Relaxed structures: amorphous Si67H20C13 at 2.402 g/cm³

A learned potential made each cell by melting and quenching, and DFT then relaxed it at 0 K.

A cell of the glass, at a fixed density (C15H24Si79), relaxed in r2SCAN+rVV10:
118
Lattice="11.8763 0 0 0 11.8763 0 0 0 11.8763" pbc="T T T"
Si 9.469 2.36 0.062
Si 1.719 6.442 0.056
H 1.687 0.964 0.305
Si 3.177 1.008 0.287
Si 5.422 6.41 0.253
Si 3.435 3.325 0.435
C 0.781 10.277 0.385
H 11.748 1.526 0.508
C 9.108 9.61 0.473
Si 1.306 4.255 0.676
Si 7.325 9.04 0.765
Si 9.026 11.458 0.874
H 8.447 2.954 0.992
C 10.877 1.721 1.147
Si 3.505 7.417 1.163
Si 5.161 4.466 1.431
Si 2.346 9.469 1.409
H 11.341 6.233 1.548
Si 10.103 8.264 1.502
Si 4.239 11.142 1.546
Si 6.237 0.794 1.623
Si 8.91 6.218 1.557
C 10.425 0.42 1.865
H 11.204 2.477 1.852
Si 6.874 7.106 1.886
Si 11.811 11.028 1.998
C 7.742 11.733 2.233
Si 11.726 5.042 2.36
H 1.131 11.672 2.638
Si 6.168 2.861 2.728
Si 7.285 9.996 2.866
Si 4.467 6.179 3.04
H 1.04 1.975 3.214
Si 9.068 0.665 3.311
Si 9.532 4.866 3.344
Si 11.19 9.195 3.266
Si 1.515 8.403 3.411
Si 3.996 2.788 3.643
H 11.51 2.985 3.559
Si 5.079 10.239 3.607
Si 8.233 2.929 3.917
Si 1.248 6.075 3.87
C 0.451 2.427 4.017
Si 6.605 6.605 4.119
Si 9.081 9.001 4.274
H 11.466 0.504 4.416
Si 3.163 4.878 4.369
Si 4.449 8.139 4.426
H 1.078 3.156 4.534
Si 3.041 0.974 4.854
C 11.745 1.408 4.959
Si 9.342 6.598 5.001
H 0.781 10.774 5.142
Si 9.054 11.097 5.272
Si 1.692 9.63 5.386
H 10.855 1.795 5.466
Si 5.135 2.003 5.633
Si 11.591 6.262 5.581
Si 6.546 8.482 5.583
Si 5.016 11.487 5.599
H 0.574 1.108 5.738
Si 7.223 2.894 6.12
H 11.347 11.124 6.102
Si 7.063 10.672 6.422
H 0.604 3.204 6.537
Si 3.612 4.765 6.599
C 10.372 11.19 6.583
Si 0.778 7.979 6.748
Si 4.366 8.006 6.742
Si 3.484 10.167 6.747
Si 3.19 2.469 6.826
Si 11.568 4.305 6.933
Si 5.918 4.83 7.01
H 10.322 0.273 7.101
H 9.255 8.795 7.054
Si 6.829 6.934 7.253
Si 9.029 6.156 7.381
Si 2.501 6.553 7.667
Si 10.172 9.757 7.743
H 0.041 1.529 7.822
H 0.481 11.701 7.989
Si 8.197 1.956 8.089
Si 9.538 3.907 8.074
C 11.634 8.675 8.176
C 0.362 0.764 8.533
Si 0.617 5.48 8.676
Si 7.393 10.192 8.74
Si 10.791 7.066 8.756
H 1.358 1.057 8.879
Si 4.091 2.309 8.942
Si 2.889 10.312 9.004
Si 6.31 8.174 9.097
C 9.232 10.333 9.272
Si 5.87 4.768 9.394
Si 6.422 2.579 9.519
Si 0.987 9.083 9.548
Si 9.445 0.311 9.588
C 11.285 0.661 9.707
H 1.007 2.703 9.884
Si 2.52 7.199 9.89
Si 3.762 0.317 9.987
Si 3.651 4.325 10.121
Si 4.27 8.72 10.083
Si 5.927 11.373 10.107
H 11.362 1.591 10.274
Si 0.485 3.983 10.421
Si 10.024 4.016 10.376
H 11.627 11.756 10.403
Si 6.985 6.466 10.455
C 10.22 7.435 10.478
Si 9.975 9.326 10.728
Si 9.158 6.047 11.128
C 0.043 9.468 11.152
C 8.753 0.753 11.284
Si 6.913 1.161 11.269
Si 11.627 7.707 11.75
Si 5.388 9.889 11.766
H 1.294 11.128 11.798

A cell of the glass, at a fixed density (C15H22Si76), relaxed in r2SCAN+rVV10:
113
Lattice="11.7336 0 0 0 11.7336 0 0 0 11.7336" pbc="T T T"
Si 8.346 3.136 0.007
Si 3.719 8.687 0.003
Si 11.161 9.918 0.019
Si 9.623 5.047 0.089
Si 1.299 6.406 0.211
Si 5.427 2.13 0.322
Si 3.272 5.126 0.29
Si 7.052 8.223 0.35
Si 5.565 9.99 0.466
Si 0.035 0.567 0.649
Si 2.236 11.598 0.596
C 4.992 5.645 0.821
Si 8.454 11.348 1.102
Si 0.423 2.85 1.24
H 4.984 6.586 1.37
H 5.419 4.876 1.469
Si 2.629 3.308 1.615
H 10.247 6.878 2.238
Si 1.082 7.65 2.164
Si 7.647 3.161 2.304
Si 3.189 8.642 2.259
Si 11.144 9.277 2.304
Si 9.735 5.468 2.353
Si 5.406 11.236 2.516
Si 7.198 7.545 2.589
Si 3.105 10.949 2.661
Si 5.73 1.918 2.752
Si 11.31 11.567 2.833
Si 11.467 4.112 3.015
Si 7.599 5.322 3.151
Si 9.047 0.153 3.334
Si 4.982 7.839 3.54
Si 9.291 8.419 3.642
Si 3.825 2.982 3.674
Si 0.656 6.052 3.734
Si 4.383 5.587 3.944
Si 8.953 2.38 4.149
H 1.813 8.648 4.416
Si 2.923 0.655 4.531
Si 0.633 0.954 4.607
Si 6.103 10.734 4.717
Si 8.365 10.213 4.837
Si 11.1 2.874 4.882
Si 6.327 1.282 5.041
H 11.706 9.781 4.96
Si 6.401 5.675 5.12
Si 2.451 6.297 5.064
Si 10.671 6.971 5.062
C 2.292 8.234 5.305
H 6.696 7.104 5.436
H 9.742 5.867 5.488
Si 4.088 8.626 5.6
Si 11.706 10.929 5.921
C 4.671 10.388 5.974
Si 4.015 3.466 6.086
Si 7.744 2.681 6.158
C 3.647 11.558 6.168
H 8.012 8.082 6.461
Si 4.688 1.358 6.607
Si 2.106 4.67 6.741
C 11.421 7.558 6.709
Si 9.552 10.964 6.708
Si 11.606 3.866 6.937
Si 6.142 4.288 6.94
Si 1.348 8.525 6.871
H 5.223 10.276 6.927
H 4.363 6.578 7.009
C 4.132 7.63 7.229
H 1.906 2.024 7.385
H 8.064 6.605 7.402
C 0.984 10.338 7.395
C 8.247 7.688 7.456
Si 8.845 1.27 7.603
Si 2.522 11.371 7.677
Si 10.039 8.105 7.848
Si 11.528 6.035 7.871
H 4.922 7.954 7.906
C 2.756 7.746 7.959
H 6.435 8.787 8.051
C 9.879 9.895 8.246
C 2.121 1.39 8.251
C 7.343 8.398 8.516
Si 10.563 2.534 8.597
Si 2.071 6.148 8.635
H 1.19 1.361 8.831
Si 5.588 1.683 8.819
H 2.885 8.364 8.846
H 4.078 9.81 8.874
Si 11.543 10.447 8.908
C 3.405 10.628 9.148
Si 5.8 5.208 9.15
C 10.594 6.959 9.241
Si 7.462 0.305 9.297
H 9.745 3.553 9.332
Si 8.319 9.85 9.288
Si 3.339 2.254 9.42
H 4.055 11.385 9.612
Si 3.521 4.658 9.71
Si 7.03 7.133 9.91
H 0.413 4.167 10.003
Si 11.156 0.793 10.069
Si 0.448 7.524 10.101
Si 6.478 3.331 10.34
C 0.565 9.372 10.264
Si 9.258 6.858 10.496
Si 2.311 10.038 10.602
H 4.235 7.498 10.996
Si 9.083 1.011 11.101
Si 0.069 4.5 11.43
Si 8.986 9.28 11.438
Si 6.584 0.189 11.575
Si 3.227 1.782 11.679
H 5.652 5.77 11.694

A cell of the glass, at a fixed density (C15H24Si79), relaxed in r2SCAN+rVV10:
118
Lattice="11.8763 0 0 0 11.8763 0 0 0 11.8763" pbc="T T T"
Si 2.47 6.86 0.003
Si 11.283 10.29 0.148
Si 6.028 0.29 0.423
Si 1.089 3.919 0.479
Si 6.275 7.888 0.494
Si 3.097 2.747 0.61
Si 10.644 3.671 0.635
Si 6.922 2.468 0.727
Si 6.416 5.559 0.928
Si 9.689 11.715 1.013
C 10.152 5.381 1.288
C 2.535 9.553 1.331
Si 1.316 10.946 1.292
Si 10.641 8.436 1.364
Si 7.628 9.49 1.447
Si 9.181 2.077 1.463
Si 5.13 3.639 1.791
H 3.418 9.886 1.878
Si 1.869 7.909 2.011
C 1.327 4.89 2.065
H 2.271 5.435 2.08
Si 8.518 5.551 2.257
H 3.249 0.743 2.417
C 9.119 8.919 2.424
Si 11.611 5.782 2.476
Si 6.268 11.037 2.524
C 0.044 7.681 2.569
H 1.435 4.094 2.812
H 11.409 1.398 3.026
H 4.769 1.379 3.05
H 2.789 7.55 3.143
H 1.244 1.741 3.157
Si 9.634 10.568 3.165
C 3.751 1.091 3.329
H 4.44 9.467 3.251
H 6.252 7.921 3.52
C 0.421 1.206 3.635
H 10.362 4.071 3.609
Si 8.683 7.497 3.581
Si 0.774 11.252 3.605
H 3.248 1.982 3.697
Si 8.741 2.096 3.715
C 4.987 10.305 3.701
Si 5.64 3.983 3.999
C 11.143 4.754 3.958
Si 7.874 11.86 4.001
Si 7.922 4.213 4.103
H 0.109 4.11 4.21
H 1.659 6.007 4.282
C 6.98 7.719 4.309
Si 11.532 8.345 4.317
C 11.159 10.261 4.265
H 4.918 5.245 4.374
H 2.073 3.131 4.522
H 5.608 9.857 4.482
Si 3.861 11.577 4.54
H 0.241 1.623 4.629
H 9.971 2.036 4.564
H 6.674 6.787 4.793
C 2.171 10.815 4.803
C 10.009 7.392 5.007
H 6.935 8.516 5.06
C 1.741 6.45 5.282
C 1.188 7.885 5.335
Si 2.604 9.108 5.343
Si 10.579 5.612 5.496
H 2.822 6.455 5.491
Si 5.952 2.642 5.862
H 3.41 4.273 5.919
Si 2.028 3.401 5.984
Si 10.868 10.988 6.065
Si 7.426 11.743 6.252
Si 5.133 0.518 6.354
Si 8.894 4.396 6.518
Si 0.838 5.35 6.559
Si 1.305 10.848 6.558
Si 9.209 7.879 6.695
Si 8.146 2.081 6.905
Si 4.749 4.274 6.937
Si 4.345 8.65 6.982
Si 10.447 1.204 7.065
Si 5.403 6.527 7.132
Si 0.92 8.509 7.102
Si 8.864 10.112 7.203
Si 7.71 6.175 7.384
Si 2.208 1.981 7.793
Si 2.742 11.549 8.188
Si 0.056 2.531 8.388
Si 10.896 7.966 8.361
Si 2.687 7.958 8.456
Si 10.34 4.256 8.567
Si 2.08 5.678 8.558
Si 5.2 0.201 8.658
Si 3.393 3.761 8.686
Si 5.798 9.815 8.698
Si 7.125 1.668 8.957
Si 10.799 0.028 9.064
Si 8.033 9.496 9.433
Si 5.031 6.623 9.456
Si 7.17 5.691 9.612
Si 1.812 9.901 9.613
Si 11.356 9.792 9.736
Si 10.953 6.149 9.814
Si 8.948 0.852 10.119
Si 9.892 2.994 10.47
Si 6.852 3.471 10.45
Si 0.11 1.472 10.556
Si 4.434 3.316 10.635
Si 1.111 5.506 10.629
Si 5.018 8.714 10.588
Si 4.27 0.844 10.789
H 8.515 3.735 10.79
Si 7.992 7.432 10.848
Si 4.433 5.575 11.431
Si 2.915 9.083 11.422
Si 7.869 10.972 11.382
Si 2.11 0.731 11.678
Si 9.967 6.734 11.834

A cell of the glass, at a fixed density (C15H22Si75), relaxed in r2SCAN+rVV10:
112
Lattice="11.6864 0 0 0 11.6864 0 0 0 11.6864" pbc="T T T"
C 3.211 0.953 0.242
Si 3.776 2.684 0.158
H 0.708 2.793 0.24
Si 8.446 9.433 0.23
Si 9.444 3.584 0.361
Si 10.51 8.087 0.392
Si 7.284 4.14 1.003
Si 2.447 7.119 1.046
Si 7.142 11.276 0.998
Si 4.417 5.84 1.135
C 5.384 10.534 1.083
Si 10.931 0.359 1.168
Si 0.634 5.662 1.446
H 9.658 11.309 1.466
Si 3.875 11.56 1.637
C 2.402 10.384 1.713
H 6.7 1.519 2.034
Si 8.182 7.655 2.016
Si 10.547 2.427 2.099
Si 3.667 3.893 2.129
Si 5.984 7.067 2.312
Si 5.261 9.239 2.446
Si 0.713 10.784 2.424
C 7.308 0.708 2.476
Si 10.423 6.796 2.478
Si 2.942 8.824 2.588
H 4.871 1.693 2.714
C 4.513 0.76 3.185
Si 8.658 1.727 3.235
Si 1.663 4.425 3.182
Si 7.635 3.861 3.268
Si 11.362 8.806 3.264
H 4.635 3.562 3.351
H 2.684 1.731 3.834
H 3.649 6.408 3.763
Si 6.172 0.14 3.853
Si 0.275 2.686 3.976
Si 7.752 8.947 3.962
C 6.158 9.938 3.952
Si 9.322 5.203 4.081
C 3.535 1.191 4.254
Si 5.014 6.576 4.382
Si 0.471 0.316 4.491
Si 5.779 4.392 4.489
Si 1.614 8.348 4.467
Si 9.734 9.865 4.566
H 3.143 0.345 4.825
Si 9.833 0.459 4.845
Si 1.925 6.037 4.886
H 4.018 1.87 4.962
H 7.561 7.858 4.996
H 3.798 10.119 5.247
Si 5.144 9.519 5.446
Si 10.498 3.71 5.531
Si 8.215 6.196 5.883
C 4.913 7.74 5.921
Si 11.663 5.632 6.035
Si 6.644 1.153 6.081
Si 1.192 10.083 6.082
H 2.377 3.393 6.242
H 2.016 1.668 6.473
Si 6.223 3.416 6.464
H 7.011 10.32 6.64
Si 10.176 7.222 6.662
Si 10.649 9.458 6.669
H 4.441 0.262 6.911
C 2.521 2.537 6.907
C 3.728 7.714 6.894
C 5.938 10.358 6.887
Si 8.859 0.729 6.973
H 3.593 2.326 6.958
Si 3.06 5.987 7.003
Si 6.266 6.93 6.983
C 5.498 0.105 7.159
Si 8.09 4.506 7.635
Si 2.672 9.018 7.649
Si 5.086 4.995 7.718
H 5.853 9.681 7.741
Si 9.672 2.849 7.892
Si 0.99 5.735 8.111
Si 8.915 10.182 8.138
H 5.609 0.417 8.212
Si 7.691 8.079 8.498
Si 1.869 2.797 8.633
Si 9.287 6.31 8.58
H 1.288 11.378 8.642
H 4.595 9.944 8.664
Si 11.581 3.938 9.023
Si 1.205 7.809 9.003
C 3.562 10.029 8.988
H 3.355 11.101 8.969
Si 1.314 0.811 9.633
Si 6.442 4.61 9.652
Si 6.959 10.824 9.739
Si 9.272 2.221 10.198
Si 9.96 10.253 10.178
Si 2.812 4.09 10.304
Si 4.416 5.755 10.445
C 3.51 9.46 10.446
Si 3.003 7.642 10.474
Si 10.88 0.639 10.585
Si 0.256 9.128 10.604
Si 6.81 8.233 10.676
Si 7.332 1.093 10.799
Si 9.456 6.426 10.836
C 2.332 0.331 11.095
Si 5.213 9.817 11.068
Si 5.979 2.888 11.212
Si 0.706 4.15 11.273
Si 7.255 6.061 11.372
H 10.031 5.026 11.536
Si 2.13 10.221 11.522

A cell of the glass, at a fixed density (C15H24Si79), relaxed in r2SCAN+rVV10:
118
Lattice="11.8763 0 0 0 11.8763 0 0 0 11.8763" pbc="T T T"
Si 4.148 0.825 0.091
Si 7.017 6.307 0.122
Si 0.311 2.676 0.209
Si 9.067 7.367 0.428
Si 10.224 3.888 0.459
Si 5.672 8.288 0.466
H 1.608 11.752 0.516
Si 7.721 11.169 0.667
Si 11.49 0.581 0.977
Si 2.314 8.911 1.012
Si 3.637 6.99 1.277
Si 4.094 2.578 1.631
Si 2.009 3.563 1.604
Si 6.29 3.525 1.688
C 6.69 5.371 1.813
Si 9.364 0.364 1.913
Si 6.24 9.962 2.002
C 9.446 3.849 2.184
Si 1.819 5.809 2.229
Si 11.266 6.529 2.262
C 9.207 6.992 2.297
H 4.998 10.724 2.345
Si 5.634 6.78 2.448
Si 0.453 9.529 2.385
H 2.383 0.391 2.581
Si 8.334 5.364 2.727
Si 0.972 11.807 2.78
Si 10.124 10.214 2.863
H 3.925 2.073 3.004
Si 8.804 2.297 3.068
C 6.969 2.619 3.202
Si 10.922 4.427 3.222
H 6.444 1.667 3.301
Si 8.728 8.409 3.395
C 6.88 9.055 3.525
Si 0.891 3.162 3.619
H 4.744 5.193 3.8
H 4.744 1.26 3.937
C 6.142 7.821 3.881
H 2.52 9.175 3.994
H 3.196 10.78 3.965
Si 0.31 7.788 4.095
H 4.226 3.602 4.284
H 3.507 7.378 4.324
Si 2.267 6.561 4.405
H 6.963 9.758 4.368
Si 0.247 1.161 4.632
C 4.91 4.412 4.555
C 7.992 5.045 4.604
C 2.924 9.962 4.627
Si 6.63 3.684 4.706
H 5.672 11.869 4.729
Si 11.448 10.013 4.824
C 4.851 0.706 4.859
H 3.929 0.147 4.983
Si 9.855 1.531 5.137
H 3.832 9.558 5.071
Si 9.807 4.743 5.184
C 8.982 7.931 5.174
H 5.352 6.492 5.323
C 6.009 7.36 5.277
H 7.426 11.554 5.332
H 4.571 4.803 5.52
Si 10.522 6.914 5.516
Si 1.739 3.643 5.745
Si 7.734 6.604 5.665
H 7.181 1.674 5.894
Si 1.605 10.457 5.887
C 5.057 1.594 6.065
C 6.391 2.414 6.101
Si 9.62 9.438 6.111
Si 8.716 11.569 6.074
H 4.712 10.622 6.228
Si 1.531 0.8 6.62
H 6.422 10.557 6.642
Si 3.371 2.324 6.672
Si 2.123 5.865 6.689
Si 10.177 3.135 6.823
Si 5.475 8.311 6.849
H 5.167 0.883 6.905
C 5.434 10.163 6.898
Si 3.245 7.697 7.588
Si 0.405 3.387 7.765
Si 10.377 6.844 7.809
Si 1.38 9.221 7.808
Si 6.599 2.884 7.904
Si 8.148 6.041 7.939
Si 3.426 4.309 8.006
Si 10.794 9.047 8.098
Si 5.656 4.961 8.245
Si 0.355 5.655 8.192
Si 8.368 11.725 8.394
Si 8.663 3.768 8.458
Si 7.091 7.99 8.616
Si 5.037 10.798 8.63
Si 0.337 0.388 8.666
H 3.567 11.047 8.695
Si 6.361 0.774 9.004
H 3.816 1.765 8.962
Si 8.751 9.574 9.173
Si 10.091 0.731 9.653
Si 3.703 7.524 9.833
Si 0.956 2.274 9.858
Si 1.185 10.345 9.907
Si 5.521 8.931 10.085
Si 3.233 2.135 10.29
Si 2.646 4.382 10.253
Si 0.838 5.954 10.422
Si 9.215 2.827 10.533
Si 6.14 4.751 10.506
Si 1.676 8.076 10.81
Si 11.024 10.933 11.119
Si 4.179 5.744 11.232
Si 6.333 0.699 11.281
Si 7.069 2.85 11.51
Si 9.103 9.594 11.486
Si 2.664 10.926 11.713
Si 10.915 6.043 11.85

A cell of the glass, at a fixed density (C15H22Si75), relaxed in r2SCAN+rVV10:
112
Lattice="11.6864 0 0 0 11.6864 0 0 0 11.6864" pbc="T T T"
C 1.04 0.274 0.001
Si 5.183 4.808 0.032
H 0.149 3.173 0.315
Si 1.528 10.135 0.251
Si 10.492 3.811 0.398
H 11.588 8.225 0.442
Si 6.685 6.427 0.455
Si 5.074 9.73 0.545
Si 7.792 0.441 0.624
H 8.067 5.877 0.661
Si 4.089 1.496 0.863
H 10.408 11.066 0.868
C 0.348 8.951 1.132
H 0.997 6.082 1.232
H 2.725 6.52 1.288
Si 7.166 2.563 1.594
Si 8.589 8.451 1.741
Si 5.041 3.388 1.767
Si 3.287 10.302 1.796
Si 1.42 0.687 1.872
C 1.806 6.425 1.882
Si 6.297 8.286 1.869
H 9.867 1.287 1.961
Si 10.932 10.189 1.956
C 3.271 0.488 2.21
H 0.115 2.835 2.205
Si 1.293 8.093 2.519
Si 10.024 4.579 2.625
H 1.982 5.647 2.628
Si 8.281 11.432 2.724
C 0.628 2.076 2.783
C 9.317 9.814 2.782
C 9.536 1.122 3.011
C 0.483 11.116 2.959
Si 8.771 6.463 3.139
C 2.74 9.186 3.21
Si 8.695 2.769 3.256
Si 11.2 0.843 3.697
Si 4.91 4.583 3.736
C 5.815 8.066 3.7
H 2.678 3.567 3.873
Si 4.009 0.788 3.955
Si 6.546 6.314 3.973
Si 1.375 2.943 4.222
Si 1.689 10.407 4.209
Si 6.426 11.509 4.213
Si 3.982 8.215 4.292
Si 11.412 4.481 4.517
H 8.109 2.96 4.61
Si 0.188 7.906 4.555
Si 9.117 9.439 4.613
Si 3.384 6.029 4.73
Si 6.772 9.323 4.812
C 2.635 0.09 5.107
Si 9.745 7.261 5.127
Si 4.717 2.738 5.186
Si 1.182 6.047 5.323
C 0.703 9.463 5.424
C 11.292 0.601 5.544
Si 10.891 10.483 5.825
Si 1.337 1.31 5.895
Si 7.747 0.495 6.147
Si 6.586 5.808 6.223
H 1.248 9.241 6.349
H 4.929 0.325 6.444
Si 10.221 3.711 6.369
Si 6.61 2.435 6.546
Si 9.944 1.382 6.56
Si 3.984 8.958 6.604
Si 3.642 11.24 6.572
Si 4.338 5.346 6.737
Si 8.052 4.217 6.819
Si 6.223 9.152 7.038
Si 3.566 3.171 7.254
Si 9.488 7.447 7.516
Si 1.021 6.15 7.602
Si 7.184 7.305 7.899
Si 10.497 9.522 7.867
H 2.445 6.019 8.043
Si 1.48 2.371 8.088
Si 7.164 10.975 8.089
Si 11.599 4.19 8.203
Si 5.402 2.404 8.507
Si 0.568 8.193 8.683
Si 2.872 8.954 8.747
Si 4.966 6.023 8.809
Si 3.155 11.268 8.843
Si 9.984 0.937 8.908
Si 8.297 4.332 9.104
Si 5.384 0.228 9.251
Si 8.068 2.068 9.412
Si 9.083 10.511 9.407
H 11.33 1.174 9.522
Si 6.106 4.228 9.71
H 1.971 4.723 9.814
Si 10.356 7.218 9.767
Si 10.298 4.933 10.059
Si 1.977 1.097 10.196
Si 6.683 7.728 10.174
H 1.154 6.171 10.46
Si 4.387 8.372 10.478
H 3.687 2.885 10.599
C 1.953 5.448 10.631
Si 3.65 6.215 10.749
H 1.912 9.479 10.667
Si 8.798 8.673 10.926
C 3.017 2.262 11.201
Si 5.693 0.146 11.509
H 11.646 0.365 11.536
Si 8.675 2.439 11.56
H 1.75 4.906 11.552
H 2.293 2.939 11.678
